Relaxed surfaces of PrNiSiN (P4/nmm)

Miller indices refer to the conventional cell with roughly a = 3.8 Å, c = 8.3 Å. A slab's termination, or an adsorbate's site, needn't be the most stable one. Unless it was free, the lattice is the bulk crystal's, which may come from another functional.

A (001) slab (4 N, 4 Ni, 4 Pr and 4 Si atoms), relaxed in RPBE:
16
Lattice="3.8412 0 0 0 3.8412 0 0 0 30.0356" pbc="T T F"
N 2.881 2.881 7.786
Pr 0.96 0.96 8.082
Si 2.881 2.881 9.554
Ni 2.881 0.96 10.836
Ni 0.96 2.881 10.836
Si 0.96 0.96 12.112
Pr 2.881 2.881 13.667
N 0.96 0.96 13.891
N 2.881 2.881 16.145
Pr 0.96 0.96 16.368
Si 2.881 2.881 17.924
Ni 2.881 0.96 19.199
Ni 0.96 2.881 19.199
Si 0.96 0.96 20.482
Pr 2.881 2.881 21.954
N 0.96 0.96 22.25

A (001) slab with C added as an adsorbate (1 C, 16 N, 16 Ni, 16 Pr and 16 Si atoms), relaxed in RPBE with the first 32 atoms held:
65
Lattice="7.6824 0 0 0 7.6824 0 0 0 30.0356" pbc="T T F"
N 2.881 2.881 6.536
N 6.722 2.881 6.536
N 2.881 6.722 6.536
N 6.722 6.722 6.536
Pr 0.96 0.96 6.832
Pr 4.802 0.96 6.832
Pr 0.96 4.802 6.832
Pr 4.802 4.802 6.832
Si 2.881 2.881 8.304
Si 6.722 2.881 8.304
Si 2.881 6.722 8.304
Si 6.722 6.722 8.304
Ni 2.881 0.96 9.586
Ni 6.722 0.96 9.586
Ni 0.96 2.881 9.586
Ni 4.802 2.881 9.586
Ni 2.881 4.802 9.586
Ni 6.722 4.802 9.586
Ni 0.96 6.722 9.586
Ni 4.802 6.722 9.586
Si 0.96 0.96 10.862
Si 4.802 0.96 10.862
Si 0.96 4.802 10.862
Si 4.802 4.802 10.862
Pr 2.881 2.881 12.417
Pr 6.722 2.881 12.417
Pr 2.881 6.722 12.417
Pr 6.722 6.722 12.417
N 0.96 0.96 12.641
N 4.802 0.96 12.641
N 0.96 4.802 12.641
N 4.802 4.802 12.641
N 6.722 2.839 14.913
N 2.881 2.895 14.868
N 2.881 6.708 14.868
N 6.722 6.764 14.913
Pr 0.954 0.96 15.11
Pr 4.808 0.96 15.11
Pr 0.946 4.802 15.129
Pr 4.816 4.802 15.129
Si 2.881 2.908 16.638
Si 2.881 6.695 16.638
Si 6.722 2.846 16.7
Si 6.722 6.757 16.7
Ni 2.881 0.96 17.831
Ni 0.979 2.835 17.947
Ni 4.782 2.835 17.947
Ni 2.881 4.802 17.931
Ni 6.722 4.802 17.898
Ni 0.979 6.768 17.947
Ni 4.782 6.768 17.947
Ni 6.722 0.96 18.154
Si 0.92 4.802 19.129
Si 4.842 4.802 19.129
Si 1.106 0.96 19.286
Si 4.656 0.96 19.286
Pr 6.722 3.029 20.651
Pr 2.881 3.145 20.673
Pr 2.881 6.458 20.673
Pr 6.722 6.574 20.651
N 0.869 4.802 20.939
N 4.893 4.802 20.939
N 1.589 0.96 21.059
N 4.173 0.96 21.059
C 2.881 0.96 21.805

A (001) slab with C added as an adsorbate (1 C, 16 N, 16 Ni, 16 Pr and 16 Si atoms), relaxed in RPBE with the first 32 atoms held:
65
Lattice="7.6824 0 0 0 7.6824 0 0 0 30.0356" pbc="T T F"
N 2.881 2.881 6.536
N 6.722 2.881 6.536
N 2.881 6.722 6.536
N 6.722 6.722 6.536
Pr 0.96 0.96 6.832
Pr 4.802 0.96 6.832
Pr 0.96 4.802 6.832
Pr 4.802 4.802 6.832
Si 2.881 2.881 8.304
Si 6.722 2.881 8.304
Si 2.881 6.722 8.304
Si 6.722 6.722 8.304
Ni 2.881 0.96 9.586
Ni 6.722 0.96 9.586
Ni 0.96 2.881 9.586
Ni 4.802 2.881 9.586
Ni 2.881 4.802 9.586
Ni 6.722 4.802 9.586
Ni 0.96 6.722 9.586
Ni 4.802 6.722 9.586
Si 0.96 0.96 10.862
Si 4.802 0.96 10.862
Si 0.96 4.802 10.862
Si 4.802 4.802 10.862
Pr 2.881 2.881 12.417
Pr 6.722 2.881 12.417
Pr 2.881 6.722 12.417
Pr 6.722 6.722 12.417
N 0.96 0.96 12.641
N 4.802 0.96 12.641
N 0.96 4.802 12.641
N 4.802 4.802 12.641
N 2.877 2.877 14.889
N 6.726 2.871 14.89
N 2.871 6.726 14.89
N 6.729 6.729 14.887
Pr 0.963 0.963 15.133
Pr 4.803 0.962 15.108
Pr 0.962 4.803 15.108
Pr 4.802 4.802 15.129
Si 2.897 2.897 16.664
Si 6.71 2.895 16.666
Si 2.895 6.71 16.666
Si 6.711 6.711 16.662
Ni 2.915 0.963 17.91
Ni 6.705 0.961 17.919
Ni 0.963 2.915 17.91
Ni 6.746 4.805 17.947
Ni 0.961 6.705 17.919
Ni 4.805 6.746 17.947
Ni 4.804 2.861 17.955
Ni 2.861 4.804 17.955
Si 0.975 0.975 19.07
Si 4.806 0.955 19.246
Si 0.955 4.806 19.246
Si 4.807 4.807 19.156
Pr 2.935 2.935 20.717
Pr 6.646 2.942 20.706
Pr 2.942 6.646 20.706
Pr 6.653 6.653 20.765
N 4.82 0.963 21.006
N 0.963 4.82 21.006
N 4.83 4.83 20.951
C 1.223 1.223 21.977
N 0.445 0.445 22.441

A (001) slab with CH3 added as an adsorbate (1 C, 3 H, 16 N, 16 Ni, 16 Pr and 16 Si atoms), relaxed in RPBE with the first 32 atoms held:
68
Lattice="7.6824 0 0 0 7.6824 0 0 0 30.0356" pbc="T T F"
N 2.881 2.881 6.536
N 6.722 2.881 6.536
N 2.881 6.722 6.536
N 6.722 6.722 6.536
Pr 0.96 0.96 6.832
Pr 4.802 0.96 6.832
Pr 0.96 4.802 6.832
Pr 4.802 4.802 6.832
Si 2.881 2.881 8.304
Si 6.722 2.881 8.304
Si 2.881 6.722 8.304
Si 6.722 6.722 8.304
Ni 2.881 0.96 9.586
Ni 6.722 0.96 9.586
Ni 0.96 2.881 9.586
Ni 4.802 2.881 9.586
Ni 2.881 4.802 9.586
Ni 6.722 4.802 9.586
Ni 0.96 6.722 9.586
Ni 4.802 6.722 9.586
Si 0.96 0.96 10.862
Si 4.802 0.96 10.862
Si 0.96 4.802 10.862
Si 4.802 4.802 10.862
Pr 2.881 2.881 12.417
Pr 6.722 2.881 12.417
Pr 2.881 6.722 12.417
Pr 6.722 6.722 12.417
N 0.96 0.96 12.641
N 4.802 0.96 12.641
N 0.96 4.802 12.641
N 4.802 4.802 12.641
N 2.881 2.881 14.877
N 6.722 2.881 14.887
N 2.881 6.722 14.887
N 6.722 6.722 14.927
Pr 0.954 0.954 15.112
Pr 4.807 0.954 15.112
Pr 0.954 4.807 15.112
Pr 4.807 4.807 15.112
Si 2.881 2.88 16.649
Si 6.722 2.88 16.664
Si 2.881 6.722 16.664
Si 6.722 6.722 16.713
Ni 2.88 0.966 17.923
Ni 0.966 2.88 17.923
Ni 4.796 2.88 17.923
Ni 2.88 4.796 17.923
Ni 6.722 0.977 17.975
Ni 6.722 4.784 17.975
Ni 0.977 6.722 17.975
Ni 4.784 6.721 17.975
Si 0.991 0.99 19.249
Si 4.77 0.99 19.249
Si 0.99 4.77 19.249
Si 4.77 4.77 19.249
Pr 6.72 2.881 20.726
Pr 2.881 6.72 20.726
Pr 6.722 6.722 20.672
N 0.986 0.986 21.004
N 4.776 0.986 21.004
N 0.986 4.775 21.004
N 4.775 4.775 21.004
Pr 2.876 2.876 21.41
C 2.854 2.85 23.916
H 3.095 1.851 24.325
H 1.867 3.13 24.328
H 3.588 3.554 24.352

A (001) slab with CH3 added as an adsorbate (1 C, 3 H, 16 N, 16 Ni, 16 Pr and 16 Si atoms), relaxed in RPBE with the first 32 atoms held:
68
Lattice="7.6824 0 0 0 7.6824 0 0 0 30.0356" pbc="T T F"
N 2.881 2.881 6.536
N 6.722 2.881 6.536
N 2.881 6.722 6.536
N 6.722 6.722 6.536
Pr 0.96 0.96 6.832
Pr 4.802 0.96 6.832
Pr 0.96 4.802 6.832
Pr 4.802 4.802 6.832
Si 2.881 2.881 8.304
Si 6.722 2.881 8.304
Si 2.881 6.722 8.304
Si 6.722 6.722 8.304
Ni 2.881 0.96 9.586
Ni 6.722 0.96 9.586
Ni 0.96 2.881 9.586
Ni 4.802 2.881 9.586
Ni 2.881 4.802 9.586
Ni 6.722 4.802 9.586
Ni 0.96 6.722 9.586
Ni 4.802 6.722 9.586
Si 0.96 0.96 10.862
Si 4.802 0.96 10.862
Si 0.96 4.802 10.862
Si 4.802 4.802 10.862
Pr 2.881 2.881 12.417
Pr 6.722 2.881 12.417
Pr 2.881 6.722 12.417
Pr 6.722 6.722 12.417
N 0.96 0.96 12.641
N 4.802 0.96 12.641
N 0.96 4.802 12.641
N 4.802 4.802 12.641
N 2.87 2.869 14.89
N 6.732 2.871 14.888
N 2.87 6.734 14.89
N 6.732 6.732 14.888
Pr 0.959 0.96 15.103
Pr 4.802 0.96 15.118
Pr 0.96 4.802 15.117
Pr 4.802 4.802 15.129
Si 2.875 2.873 16.669
Si 6.726 2.877 16.666
Si 2.875 6.73 16.669
Si 6.726 6.726 16.666
Ni 4.8 2.867 17.926
Ni 2.871 4.802 17.926
Ni 6.741 4.802 17.924
Ni 4.8 6.736 17.926
Ni 2.847 0.96 17.976
Ni 6.744 0.96 17.959
Ni 0.959 2.856 17.965
Ni 0.959 6.747 17.965
Si 4.807 0.96 19.206
Si 0.971 4.802 19.208
Si 4.806 4.802 19.153
Si 0.94 0.96 19.278
Pr 2.956 2.93 20.638
Pr 6.671 2.954 20.622
Pr 6.671 6.649 20.622
Pr 2.956 6.673 20.638
N 4.823 4.802 20.946
N 4.829 0.96 20.974
N 0.965 4.802 20.976
N 1.095 0.96 21.115
C 0.688 0.96 22.514
H 0.083 0.079 22.852
H 0.083 1.842 22.852
H 1.561 0.96 23.202

A (001) slab (16 N, 16 Ni, 16 Pr and 16 Si atoms), relaxed in RPBE with the first 32 atoms held:
64
Lattice="7.6824 0 0 0 7.6824 0 0 0 30.0356" pbc="T T F"
N 2.881 2.881 6.536
N 6.722 2.881 6.536
N 2.881 6.722 6.536
N 6.722 6.722 6.536
Pr 0.96 0.96 6.832
Pr 4.802 0.96 6.832
Pr 0.96 4.802 6.832
Pr 4.802 4.802 6.832
Si 2.881 2.881 8.304
Si 6.722 2.881 8.304
Si 2.881 6.722 8.304
Si 6.722 6.722 8.304
Ni 2.881 0.96 9.586
Ni 6.722 0.96 9.586
Ni 0.96 2.881 9.586
Ni 4.802 2.881 9.586
Ni 2.881 4.802 9.586
Ni 6.722 4.802 9.586
Ni 0.96 6.722 9.586
Ni 4.802 6.722 9.586
Si 0.96 0.96 10.862
Si 4.802 0.96 10.862
Si 0.96 4.802 10.862
Si 4.802 4.802 10.862
Pr 2.881 2.881 12.417
Pr 6.722 2.881 12.417
Pr 2.881 6.722 12.417
Pr 6.722 6.722 12.417
N 0.96 0.96 12.641
N 4.802 0.96 12.641
N 0.96 4.802 12.641
N 4.802 4.802 12.641
N 2.881 2.881 14.892
N 6.722 2.881 14.892
N 2.881 6.722 14.892
N 6.722 6.722 14.893
Pr 0.96 0.96 15.113
Pr 4.802 0.96 15.113
Pr 0.96 4.802 15.113
Pr 4.801 4.801 15.113
Si 2.881 2.881 16.67
Si 6.722 2.881 16.671
Si 2.881 6.722 16.671
Si 6.722 6.722 16.671
Ni 2.881 0.96 17.948
Ni 6.722 0.96 17.948
Ni 0.96 2.881 17.948
Ni 4.801 2.881 17.948
Ni 2.881 4.801 17.948
Ni 6.722 4.801 17.948
Ni 0.96 6.722 17.948
Ni 4.801 6.722 17.948
Si 0.96 0.96 19.232
Si 4.801 0.961 19.232
Si 0.961 4.801 19.232
Si 4.801 4.801 19.232
Pr 2.88 2.88 20.705
Pr 6.722 2.881 20.704
Pr 2.881 6.722 20.704
Pr 6.722 6.721 20.703
N 0.961 0.961 21.001
N 4.801 0.961 21.001
N 0.961 4.801 21.001
N 4.801 4.801 21.001

A (001) slab with O added as an adsorbate (16 N, 16 Ni, 1 O, 16 Pr and 16 Si atoms), relaxed in RPBE with the first 32 atoms held:
65
Lattice="7.6824 0 0 0 7.6824 0 0 0 30.0356" pbc="T T F"
N 2.881 2.881 6.536
N 6.722 2.881 6.536
N 2.881 6.722 6.536
N 6.722 6.722 6.536
Pr 0.96 0.96 6.832
Pr 4.802 0.96 6.832
Pr 0.96 4.802 6.832
Pr 4.802 4.802 6.832
Si 2.881 2.881 8.304
Si 6.722 2.881 8.304
Si 2.881 6.722 8.304
Si 6.722 6.722 8.304
Ni 2.881 0.96 9.586
Ni 6.722 0.96 9.586
Ni 0.96 2.881 9.586
Ni 4.802 2.881 9.586
Ni 2.881 4.802 9.586
Ni 6.722 4.802 9.586
Ni 0.96 6.722 9.586
Ni 4.802 6.722 9.586
Si 0.96 0.96 10.862
Si 4.802 0.96 10.862
Si 0.96 4.802 10.862
Si 4.802 4.802 10.862
Pr 2.881 2.881 12.417
Pr 6.722 2.881 12.417
Pr 2.881 6.722 12.417
Pr 6.722 6.722 12.417
N 0.96 0.96 12.641
N 4.802 0.96 12.641
N 0.96 4.802 12.641
N 4.802 4.802 12.641
N 2.875 2.881 14.887
N 6.723 2.881 14.9
N 2.895 6.722 14.888
N 6.7 6.722 14.901
Pr 0.958 0.961 15.118
Pr 4.805 0.96 15.106
Pr 0.958 4.801 15.118
Pr 4.805 4.802 15.106
Si 2.881 2.881 16.663
Si 6.729 2.881 16.679
Si 2.904 6.722 16.664
Si 6.695 6.722 16.68
Ni 2.913 0.959 17.932
Ni 4.8 2.881 17.949
Ni 2.913 4.802 17.932
Ni 0.964 6.722 17.873
Ni 6.702 0.96 17.97
Ni 0.969 2.881 17.975
Ni 6.702 4.802 17.97
Ni 4.794 6.722 17.994
Si 0.972 0.971 19.199
Si 0.972 4.791 19.199
Si 4.787 1.013 19.309
Si 4.787 4.749 19.309
Pr 2.948 6.722 20.726
Pr 6.803 6.722 20.724
N 1.061 0.683 20.903
N 1.061 5.079 20.903
N 4.832 0.936 21.06
N 4.832 4.826 21.06
Pr 6.482 2.881 21.186
Pr 2.256 2.881 21.463
O 0.458 2.881 22.672

A (111) slab (8 N, 8 Ni, 8 Pr and 8 Si atoms), relaxed in r2SCAN:
32
Lattice="5.3514 0 0 2.6757 8.7242 0 0 0 24.9754" pbc="T T F"
Si 2.676 8.674 7.9
N 5.351 1.629 8.323
Pr 2.676 1.474 8.367
Ni 3.987 7.148 8.761
Ni 6.716 7.148 8.761
N 2.676 3.735 9.105
Pr 5.351 3.961 9.114
Si 2.676 5.443 9.468
Si 5.351 7.873 10.336
N 2.676 0.866 10.783
Pr 5.351 0.649 10.874
Ni 3.998 6.267 11.186
Ni 6.705 6.267 11.186
N 5.351 3.025 11.505
Pr 2.676 3.221 11.651
Si 5.351 4.694 12.105
Si 2.676 7.01 12.87
Pr 5.351 8.483 13.325
N 2.676 8.679 13.47
Ni 4.029 5.437 13.789
Ni 6.674 5.437 13.789
Pr 5.351 2.331 14.102
N 2.676 2.114 14.193
Si 2.676 3.831 14.64
Si 5.351 6.261 15.507
Pr 2.676 7.743 15.861
N 5.351 7.969 15.871
Ni 4.04 4.556 16.214
Ni 6.663 4.556 16.214
Pr 2.676 1.506 16.608
N 5.351 1.351 16.653
Si 5.351 3.03 17.075

A (001) slab (4 N, 4 Ni, 4 Pr and 4 Si atoms), relaxed in r2SCAN:
16
Lattice="3.784 0 0 0 3.784 0 0 0 29.9034" pbc="T T F"
N 2.838 2.838 7.799
Pr 0.946 0.946 8.062
Si 2.838 2.838 9.549
Ni 2.838 0.946 10.806
Ni 0.946 2.838 10.806
Si 0.946 0.946 12.058
Pr 2.838 2.838 13.615
N 0.946 0.946 13.821
N 2.838 2.838 16.083
Pr 0.946 0.946 16.288
Si 2.838 2.838 17.845
Ni 2.838 0.946 19.097
Ni 0.946 2.838 19.097
Si 0.946 0.946 20.354
Pr 2.838 2.838 21.842
N 0.946 0.946 22.104

A (101) slab (6 N, 6 Ni, 6 Pr and 6 Si atoms), relaxed in r2SCAN:
24
Lattice="3.784 0 0 0 9.1253 0 0 0 25.274" pbc="T T F"
Pr 0.946 2.265 8.013
Ni 0.946 8.043 8.621
Si 2.838 9.096 8.766
N 0.946 4.315 8.999
N 2.838 1.636 9.474
Si 0.946 5.962 9.471
Ni 2.838 7.129 10.043
Pr 2.838 3.867 10.65
Pr 0.946 0.6 11.234
Ni 0.946 6.371 11.764
N 0.946 2.835 12.308
Si 2.838 7.514 12.275
N 2.838 0.014 12.966
Si 0.946 4.46 12.999
Ni 2.838 5.603 13.51
Pr 2.838 2.249 14.04
Pr 0.946 8.107 14.624
Ni 0.946 4.845 15.232
N 0.946 1.212 15.8
Si 2.838 6.012 15.803
N 2.838 7.66 16.275
Si 0.946 2.878 16.508
Ni 2.838 3.931 16.654
Pr 2.838 0.584 17.261

A (313) slab (20 N, 20 Ni, 20 Pr and 20 Si atoms), relaxed in r2SCAN:
80
Lattice="9.1253 0 0 -1.5691 11.8628 0 0 0 27.6017" pbc="T T F"
Pr 0.661 11.799 7.991
Si -0.06 1.868 8.323
Ni 6.472 11.829 8.547
N 4.301 0.152 8.933
N 1.585 2.013 8.983
Pr 0.701 8.016 9.102
Si 7.534 10.063 9.263
Si 5.965 0.226 9.384
Ni 7.217 2.163 9.499
Ni 6.494 8.187 9.648
N 0.093 10.263 9.885
Pr 3.843 2.371 10.031
N 2.761 8.283 10.036
Pr 0.649 4.207 10.11
Si 7.524 6.404 10.385
Si 4.414 8.426 10.496
Ni 5.569 10.422 10.468
Ni 6.452 4.489 10.644
N 0.069 6.642 10.992
Pr 2.326 10.58 11.039
Pr 0.611 0.664 11.137
N 2.823 4.53 11.062
Ni 6.384 0.845 11.588
Si 7.517 2.797 11.577
Si 4.443 4.856 11.624
Ni 5.604 6.785 11.582
N 2.871 1.02 12.053
Pr 2.296 6.906 12.134
N 0.036 3.048 12.195
Pr -0.985 8.935 12.189
Si 5.927 11.041 12.64
Ni 5.597 3.158 12.696
Ni 4.808 9.076 12.686
Si 4.472 1.189 12.777
N 1.26 9.22 13.191
Pr 2.285 3.322 13.285
Pr 8.161 5.325 13.279
N 7.559 11.237 13.322
Ni 4.817 5.48 13.783
Si 5.95 7.441 13.752
Si 2.886 9.419 13.85
Ni 4.019 11.38 13.819
Pr 8.12 1.676 14.316
N 1.277 5.623 14.28
Pr 0.675 11.535 14.322
N 7.575 7.64 14.411
Si 5.933 3.809 14.825
Ni 4.808 1.839 14.906
Ni 4.028 7.784 14.915
Si 2.909 5.819 14.962
N 1.244 1.95 15.406
Pr 0.695 7.925 15.412
N 7.534 3.978 15.549
Pr 6.539 9.954 15.468
Si 5.962 0.142 15.978
Si 2.888 2.201 16.024
Ni 4.021 4.153 16.014
Ni 3.232 10.075 16.02
N 7.582 0.468 16.54
Pr 0.668 4.333 16.464
Pr 6.51 6.28 16.563
N -0.359 10.218 16.61
Ni 3.953 0.509 16.958
Ni 3.267 6.438 17.134
Si 4.422 8.434 17.105
Si 1.311 10.456 17.217
Pr 0.631 0.791 17.492
Pr 6.562 2.626 17.571
N 6.075 8.578 17.566
N -0.382 6.597 17.717
Ni 2.341 8.673 17.954
Ni 3.188 2.835 18.102
Si 4.44 4.772 18.218
Si 1.302 6.797 18.339
Pr -0.991 8.844 18.5
N -0.305 2.985 18.618
N 6.104 4.845 18.669
Ni 2.364 5.031 19.055
Si 1.34 3.129 19.279
Pr 8.174 5.061 19.611

A (302) slab (18 N, 18 Ni, 18 Pr and 18 Si atoms), relaxed in r2SCAN:
72
Lattice="3.784 0 0 0 26.0356 0 0 0 27.0253" pbc="T T F"
Si 2.838 0.608 8.108
Ni 0.946 25.445 8.108
Pr 0.946 19.545 8.199
N 2.838 2.128 8.919
N 0.946 21.723 8.862
Si 0.946 23.425 9.11
Ni 0.946 16.298 9.278
Si 2.838 17.362 9.271
Pr 0.946 10.459 9.422
Pr 2.838 4.407 9.534
Ni 2.838 24.647 9.566
N 2.838 19.118 9.721
N 0.946 12.633 10.141
Pr 0.946 1.385 10.393
Ni 0.946 7.192 10.354
Si 0.946 14.333 10.382
Si 2.838 8.275 10.47
Pr 2.838 21.494 10.578
Ni 2.838 15.572 10.798
N 2.838 10.032 10.924
N 0.946 3.738 11.097
Ni 0.946 24.144 11.323
Pr 0.946 18.328 11.625
Si 0.946 5.407 11.697
Si 2.838 25.332 11.745
Pr 2.838 12.402 11.819
Ni 2.838 6.579 12.034
N 2.838 0.973 12.277
N 0.946 20.693 12.332
Ni 0.946 15.058 12.608
Pr 0.946 9.209 12.841
Si 0.946 22.389 12.817
Pr 2.838 3.334 13.034
Si 2.838 16.271 12.952
Ni 2.838 23.582 13.147
N 2.838 17.979 13.42
N 0.946 11.602 13.606
Ni 0.946 5.999 13.878
Pr 0.946 0.211 13.991
Si 0.946 13.31 14.073
Si 2.838 7.192 14.208
Pr 2.838 20.372 14.184
Ni 2.838 14.523 14.417
N 0.946 2.572 14.748
N 2.838 8.888 14.693
Ni 0.946 23.002 14.992
Pr 0.946 17.179 15.207
Si 0.946 4.249 15.281
Si 2.838 24.174 15.328
Pr 2.838 11.253 15.4
Ni 2.838 5.437 15.703
N 2.838 25.843 15.928
N 0.946 19.549 16.101
Ni 0.946 14.009 16.228
Pr 0.946 8.087 16.447
Pr 2.838 2.16 16.632
Si 2.838 15.248 16.643
Si 0.946 21.306 16.555
Ni 2.838 22.389 16.671
N 2.838 16.948 16.884
N 0.946 10.463 17.304
Ni 0.946 4.934 17.459
Pr 0.946 25.174 17.491
Pr 2.838 19.122 17.603
Ni 2.838 13.283 17.748
Si 0.946 12.219 17.755
Si 2.838 6.156 17.915
N 0.946 1.417 18.106
N 2.838 7.858 18.163
Pr 2.838 10.036 18.826
Si 0.946 2.938 18.917
Ni 2.838 4.136 18.918

A (212) slab (14 N, 14 Ni, 14 Pr and 14 Si atoms), relaxed in r2SCAN:
56
Lattice="8.4613 0 0 1.6923 8.967 0 0 0 26.7525" pbc="T T F"
Pr 1.497 6.737 7.964
Si 3.854 8.619 8.034
Ni 0.523 1.008 8.484
N 3.785 6.961 8.669
N 1.454 4.634 8.869
Ni 2.941 1.379 9.164
Si 1.284 2.972 9.303
Si 7.17 0.26 9.46
Pr 6.264 7.444 9.479
Pr 3.851 4.65 9.654
Ni 5.54 1.666 9.98
N 8.879 7.533 10.032
N 6.287 5.223 10.382
Ni 8.056 2.071 10.587
Si 6.384 3.558 10.902
Pr 2.945 8.109 10.979
Si 3.806 0.918 11.126
Pr 8.846 5.273 11.119
Ni 2.111 2.388 11.402
N 5.519 8.205 11.702
N 2.985 5.8 11.83
Ni 4.653 2.713 12.195
Si 2.942 4.181 12.528
Pr 8.058 8.756 12.484
Si 0.423 1.571 12.674
Pr 5.503 5.923 12.749
Ni 7.192 3.034 12.963
N 2.1 8.885 13.328
N 8.054 6.469 13.424
Ni 1.269 3.353 13.789
Pr 2.959 0.464 14.003
Si 8.038 4.817 14.079
Si 5.519 2.206 14.224
Pr 2.096 6.599 14.268
Ni 3.808 3.675 14.557
N 5.477 0.587 14.922
N 4.635 7.149 15.05
Ni 6.35 4 15.351
Pr 8.077 1.114 15.633
Si 4.656 5.469 15.626
Pr 7.209 7.246 15.773
Si 2.078 2.829 15.851
Ni 8.867 4.316 16.166
N 2.174 1.164 16.371
N 9.736 7.821 16.721
Ni 2.921 4.721 16.773
Pr 4.611 1.737 17.098
Si 1.291 6.127 17.292
Pr 3.889 7.91 17.273
Si 7.177 3.415 17.45
Ni 5.52 5.009 17.589
N 7.007 1.754 17.883
N 6.369 8.394 18.084
Ni 7.938 5.379 18.269
Si 6.3 6.736 18.718
Pr 8.657 8.617 18.789

A (312) slab (18 N, 18 Ni, 18 Pr and 18 Si atoms), relaxed in r2SCAN:
72
Lattice="9.8788 0 0 4.081 10.4678 0 0 0 26.6467" pbc="T T F"
Pr 11.583 9.596 7.992
N 9.655 8.548 8.642
Si 4.499 8.614 8.605
Ni 0.645 0.258 8.932
Ni 7.98 5.56 8.9
Si 8.107 7.808 8.902
N 12.856 7.822 8.996
Pr 5.987 2.596 9.12
Si 8.842 1.482 9.576
N 4.081 1.507 9.794
Pr 10.811 6.597 9.75
Ni 6.327 8.895 9.838
N 7.28 0.665 9.942
Si 2.564 0.719 10.022
Ni 9.076 3.644 9.974
Pr 4.542 6.029 10.179
Si 7.355 4.77 10.825
Pr 9.277 9.916 10.789
N 2.53 4.887 10.861
Ni 0.733 1.743 10.995
Ni 7.686 6.991 11.038
N 5.854 3.899 11.165
Si 10.962 3.965 11.214
Pr 13.042 9.288 11.306
Si 5.943 8.089 11.931
N 10.964 8.084 11.895
Pr 3.756 2.788 11.955
Ni 9.152 5.063 12.162
Ni 6.246 10.315 12.152
N 4.435 7.223 12.343
Pr 7.53 2.09 12.396
Si 9.465 7.3 12.414
Si 0.409 0.897 13.112
N 5.449 0.948 13.074
Pr 12.213 6.084 13.147
Ni 10.608 3.124 13.301
Ni 7.7 8.384 13.346
Si 3.939 0.143 13.535
Pr 6.095 5.425 13.5
N 8.778 0.093 13.572
Si 8.843 4.208 14.233
N 3.994 4.285 14.304
Pr 10.778 9.418 14.251
Ni 2.183 1.193 14.494
Ni 9.156 6.445 14.485
Si 2.486 3.419 14.715
Pr 4.673 8.72 14.691
N 7.344 3.424 14.751
Pr 5.266 2.22 15.341
Si 7.346 7.543 15.432
N 12.454 7.609 15.481
Ni 10.622 4.517 15.608
Ni 7.696 9.766 15.652
N 5.899 6.621 15.785
Si 10.953 6.738 15.822
Pr 9.031 1.593 15.858
Pr 3.888 5.479 16.467
Si 1.784 0.321 16.624
N 6.947 0.376 16.705
Ni 9.232 7.864 16.673
Ni 2.102 2.614 16.809
Pr 7.497 4.911 16.896
N 4.348 10.001 16.853
Si 9.467 10.026 17.071
Pr 12.321 8.912 17.527
Ni 3.703 0.783 17.715
N 5.452 3.687 17.651
Si 10.201 3.7 17.745
Ni 10.328 5.948 17.747
Si 3.93 2.894 18.042
N 8.653 2.96 18.004
Pr 6.725 1.912 18.654

A (201) slab (12 N, 12 Ni, 12 Pr and 12 Si atoms), relaxed in r2SCAN:
48
Lattice="3.784 0 0 0 17.0332 0 0 0 26.6284" pbc="T T F"
Si 2.838 0.808 8.023
Ni 0.946 16.645 8.11
Pr 0.946 10.744 8.59
N 2.838 2.387 8.715
N 0.946 12.973 9.116
Pr 2.838 4.709 9.162
Si 0.946 14.689 9.238
Ni 2.838 15.945 9.612
Ni 0.946 7.554 9.782
Si 2.838 8.643 9.813
N 2.838 10.431 10.117
Pr 0.946 1.756 10.238
N 0.946 4.158 10.772
Pr 2.838 12.856 10.83
Si 0.946 5.868 11.249
Ni 0.946 15.574 11.396
Ni 2.838 7.066 11.501
Si 2.838 16.794 11.731
N 2.838 1.474 12.142
Pr 0.946 9.757 12.108
N 0.946 12.191 12.64
Pr 2.838 3.893 12.725
Si 0.946 13.918 13.006
Ni 2.838 15.141 13.247
Ni 0.946 6.626 13.382
Si 2.838 7.849 13.623
Pr 0.946 0.841 13.904
N 2.838 9.576 13.988
N 0.946 3.26 14.487
Pr 2.838 12.01 14.52
Si 0.946 4.972 14.898
Ni 0.946 14.701 15.127
Ni 2.838 6.193 15.233
Si 2.838 15.899 15.38
Pr 0.946 8.911 15.799
N 2.838 0.576 15.857
Pr 2.838 2.978 16.39
N 0.946 11.336 16.511
Si 0.946 13.124 16.815
Ni 2.838 14.213 16.847
Ni 0.946 5.822 17.016
Si 2.838 7.078 17.391
Pr 0.946 0.025 17.467
N 2.838 8.794 17.513
N 0.946 2.346 17.913
Pr 2.838 11.023 18.039
Ni 2.838 5.121 18.518
Si 0.946 3.926 18.605
